Relaxed structures: P4/mcc TaTe4(100) on P63/mmc Ru(0001)

2 cells of TaTe4(100) on 15 of Ru(0001), with [01-1] along [7-5-20]; the film is strained by +3.0% and +2.1% in the plane and −0.7% along its normal. The learned potential PET-MAD placed the film on the substrate, for up to three pairs of terminations. DFT then relaxed up to 6 Å on each side of the interface, with the rest of the substrate held and the rest of the film rigid, and the same atoms of each slab alone.

The interface (90 Ru, 8 Ta and 32 Te atoms), relaxed in r2SCAN+rVV10:
130
Lattice="-2.6992 9.3502 0 -9.4471 -2.3375 0 0 0 38.4" pbc="T T F"
Ru -9.446 -0.78 7.556
Ru -6.747 -0.78 7.556
Ru -4.048 -0.78 7.556
Ru -8.097 1.557 7.556
Ru -5.397 1.557 7.556
Ru -2.698 1.557 7.556
Ru -9.446 3.895 7.556
Ru -6.747 3.895 7.556
Ru -4.048 3.895 7.556
Ru -1.349 3.895 7.556
Ru -10.796 6.232 7.556
Ru -8.097 6.232 7.556
Ru -5.397 6.232 7.556
Ru -2.698 6.232 7.556
Ru -4.048 8.57 7.556
Ru -8.097 -1.558 9.608
Ru -9.447 0.78 9.608
Ru -6.748 0.78 9.608
Ru -4.049 0.779 9.608
Ru -1.349 0.78 9.608
Ru -10.796 3.117 9.608
Ru -8.097 3.117 9.608
Ru -5.398 3.117 9.608
Ru -2.699 3.117 9.608
Ru -9.447 5.455 9.608
Ru -6.748 5.455 9.608
Ru -4.049 5.455 9.608
Ru -8.097 7.792 9.608
Ru -5.398 7.792 9.608
Ru -2.699 7.792 9.608
Ru -9.448 -0.78 11.76
Ru -6.749 -0.78 11.76
Ru -4.049 -0.78 11.76
Ru -8.098 1.557 11.76
Ru -5.399 1.557 11.76
Ru -2.7 1.557 11.76
Ru -9.448 3.895 11.76
Ru -6.749 3.895 11.76
Ru -4.049 3.895 11.76
Ru -1.35 3.895 11.76
Ru -10.797 6.232 11.76
Ru -8.098 6.232 11.76
Ru -5.399 6.232 11.76
Ru -2.7 6.232 11.76
Ru -4.049 8.57 11.76
Ru -8.096 -1.566 13.902
Ru -9.447 0.769 13.887
Ru -6.739 0.768 13.911
Ru -4.048 0.766 13.908
Ru -1.338 0.777 13.914
Ru -10.794 3.112 13.904
Ru -8.091 3.118 13.898
Ru -5.392 3.12 13.898
Ru -2.694 3.118 13.903
Ru -9.443 5.453 13.906
Ru -6.74 5.453 13.917
Ru -4.046 5.451 13.912
Ru -8.086 7.789 13.904
Ru -5.403 7.783 13.894
Ru -2.693 7.789 13.916
Ru -9.418 -0.761 16.039
Ru -6.76 -0.825 16.033
Ru -4.063 -0.784 16.049
Ru -8.126 1.557 15.997
Ru -5.396 1.575 16.019
Ru -2.71 1.562 16.022
Ru -9.458 3.9 16.031
Ru -6.746 3.899 16.035
Ru -4.078 3.912 16.023
Ru -1.335 3.892 16.015
Ru -2.707 6.229 16.041
Ru -10.805 6.256 16.044
Ru -4.076 8.562 16.02
Ru -8.097 6.242 16.052
Ru -5.399 6.244 16.061
Ru -6.773 0.733 18.008
Ru -1.306 0.756 18.034
Ru -8.121 3.116 18.041
Ru -2.704 3.154 18.034
Ru -9.43 0.813 18.105
Ru -4.033 0.788 18.093
Ru -10.796 3.096 18.07
Ru -5.404 3.101 18.106
Ru -4.047 5.449 18.113
Ru -9.441 5.459 18.079
Ru -6.73 5.453 18.108
Ru -8.089 7.788 18.084
Ru -5.433 7.801 18.147
Ru -2.703 7.815 18.051
Ru -8.098 -1.587 18.173
Te -2.47 1.676 20.113
Te -5.959 1.469 20.284
Te -7.963 4.482 20.299
Te -2.616 6.471 20.255
Te -10.59 7.168 21.006
Te -5.904 7.974 21.107
Te -9.505 1.675 21.416
Te -4.555 3.885 21.707
Ta -4.202 1.141 22.419
Ta -9.982 4.367 22.403
Ta -3.291 8.269 22.378
Ta -7.138 2.829 22.545
Te -6.606 -0.023 23.178
Te -1.381 1.637 23.168
Te -7.583 5.556 23.297
Te -3.132 5.73 23.505
Te -2.851 -0.668 24.325
Te -10.984 6.09 24.515
Te -9.075 2.671 24.591
Te -5.106 2.675 24.656
Te -6.044 0.885 26.724
Te -1.986 0.908 26.727
Te -8.059 4.415 26.727
Te -2.67 6.729 26.724
Te -9.654 1.646 27.963
Te -4.446 3.652 27.963
Te -10.519 7.158 27.963
Te -6.28 7.489 27.963
Ta -4.012 0.894 28.806
Ta -7.049 2.645 28.803
Ta -10.085 4.4 28.806
Ta -3.675 8.489 28.803
Te -6.579 -0.044 29.891
Te -1.449 1.831 29.893
Te -7.522 5.338 29.893
Te -3.205 5.8 29.891
Te -2.795 -0.504 30.987
Te -5.23 2.289 30.988
Te -8.868 3.003 30.987
Te -11.303 5.796 30.988

The strained slab of P4/mcc TaTe4(100) alone (8 Ta and 32 Te atoms), relaxed in r2SCAN+rVV10:
40
Lattice="-2.6992 9.3502 0 -9.4471 -2.3375 0 0 0 24" pbc="T T F"
Te -5.925 1.248 6.63
Te -8.29 4.077 6.598
Te -2.475 7.048 6.63
Te -2.122 0.735 7.082
Te -9.602 1.804 7.605
Te -4.569 3.598 7.79
Te -10.566 7.059 7.79
Te -6.323 7.483 8.02
Ta -7.161 2.696 8.812
Ta -10.051 4.364 8.812
Ta -4.384 0.945 8.919
Ta -3.509 8.231 8.92
Te -1.509 1.797 9.513
Te -6.852 -0.121 9.753
Te -7.516 5.417 9.757
Te -3.198 5.561 9.753
Te -9.089 2.693 10.942
Te -5.718 8.531 10.927
Te -5.172 2.63 10.99
Te -11.101 6.054 10.99
Te -6.085 0.877 13.08
Te -2.027 0.9 13.084
Te -8.1 4.406 13.084
Te -2.711 6.721 13.08
Te -9.694 1.637 14.32
Te -4.487 3.643 14.319
Te -10.56 7.149 14.319
Te -6.32 7.481 14.32
Ta -4.053 0.885 15.162
Ta -7.089 2.636 15.16
Ta -10.126 4.391 15.162
Ta -3.716 8.48 15.16
Te -6.62 -0.053 16.247
Te -1.49 1.823 16.25
Te -7.563 5.329 16.25
Te -3.246 5.791 16.247
Te -2.836 -0.512 17.343
Te -5.271 2.281 17.345
Te -8.909 2.994 17.343
Te -11.344 5.787 17.345
